Relaxed structures: Cm AlGa3N4(010) [wurtzite (11-20)] on R-3c LaAlO3(01-12)

1 cell of AlGa3N4(010) on 2 of LaAlO3(01-12), with [001] along [2-1-10]; the film is strained by +3.9% and −2.3% in the plane and +0.0% along its normal. The learned potential PET-MAD placed the film on the substrate, for up to three pairs of terminations. DFT then relaxed up to 6 Å on each side of the interface, with the rest of the substrate held and the rest of the film rigid, and the same atoms of each slab alone.

The strained slab of Cm AlGa3N4(010) [wurtzite (11-20)] alone (12 Al, 36 Ga and 48 N atoms), relaxed in r2SCAN+rVV10:
96
Lattice="0 5.3496 0 -10.6788 0 0 0 0 30.72" pbc="T T F"
N -3.192 0.122 6.644
N -8.608 0.152 6.691
N -5.863 1.94 6.748
N -0.538 1.909 6.691
Al -10.381 0.33 6.911
Ga -5.009 0.306 6.887
Ga -7.688 1.743 6.872
Ga -2.361 1.765 6.872
Ga -10.497 2.837 8.21
N -8.521 2.814 8.238
Al -5.174 2.832 8.228
N -3.231 2.816 8.234
Ga -7.838 4.602 8.201
N -5.849 4.578 8.245
Ga -2.479 4.59 8.198
N -0.481 4.65 8.263
N -8.558 0.138 9.83
Ga -5.151 0.148 9.849
N -3.166 0.127 9.822
Ga -7.808 1.931 9.843
Ga -2.489 1.939 9.845
N -0.498 1.917 9.834
N -5.806 1.984 9.843
Al -10.501 0.152 9.855
Ga -10.49 2.817 11.408
N -8.511 2.817 11.41
Al -5.164 2.821 11.412
N -3.224 2.821 11.41
Ga -7.833 4.624 11.406
N -5.842 4.582 11.414
Ga -2.471 4.612 11.405
N -0.473 4.649 11.417
Al -10.503 0.142 12.988
Ga -5.151 0.14 12.989
N -3.17 0.144 12.988
N -8.561 0.152 12.988
Ga -7.81 1.939 12.988
N -0.495 1.906 12.989
N -5.81 1.974 12.988
Ga -2.488 1.95 12.988
Ga -10.49 2.815 14.569
N -8.509 2.818 14.568
Al -5.164 2.816 14.568
N -3.221 2.827 14.568
Ga -7.827 4.625 14.568
N -5.835 4.581 14.569
Ga -2.47 4.614 14.568
N -0.471 4.649 14.568
Al -10.503 0.142 16.149
Ga -5.151 0.14 16.149
N -3.17 0.144 16.148
N -8.561 0.152 16.148
Ga -7.81 1.939 16.148
N -0.495 1.906 16.149
N -5.81 1.974 16.149
Ga -2.488 1.95 16.148
Ga -10.49 2.815 17.729
N -8.509 2.818 17.728
Al -5.164 2.816 17.729
N -3.221 2.827 17.729
Ga -7.827 4.625 17.729
N -5.835 4.581 17.729
Ga -2.47 4.614 17.728
N -0.471 4.649 17.729
Al -10.503 0.142 19.309
Ga -5.151 0.14 19.31
N -3.17 0.144 19.309
N -8.561 0.152 19.309
Ga -7.81 1.939 19.309
N -0.495 1.906 19.31
N -5.81 1.974 19.309
Ga -2.488 1.95 19.309
Ga -10.488 2.823 20.867
N -8.504 2.804 20.9
Al -5.158 2.823 20.864
N -3.215 2.812 20.892
Ga -7.824 4.615 20.866
N -5.833 4.589 20.889
Ga -2.468 4.606 20.871
N -0.465 4.658 20.882
N -8.57 0.138 22.483
N -3.176 0.138 22.482
Al -10.512 0.159 22.488
Ga -5.155 0.159 22.509
Ga -7.813 1.913 22.519
Ga -2.494 1.926 22.517
N -0.501 1.904 22.473
N -5.818 1.971 22.459
Ga -10.348 2.987 23.827
Al -5.043 3.002 23.804
Ga -7.698 4.436 23.836
Ga -2.346 4.414 23.841
N -3.27 2.828 24.023
N -5.879 4.582 24.027
N -0.523 4.624 23.972
N -8.532 2.794 24.072
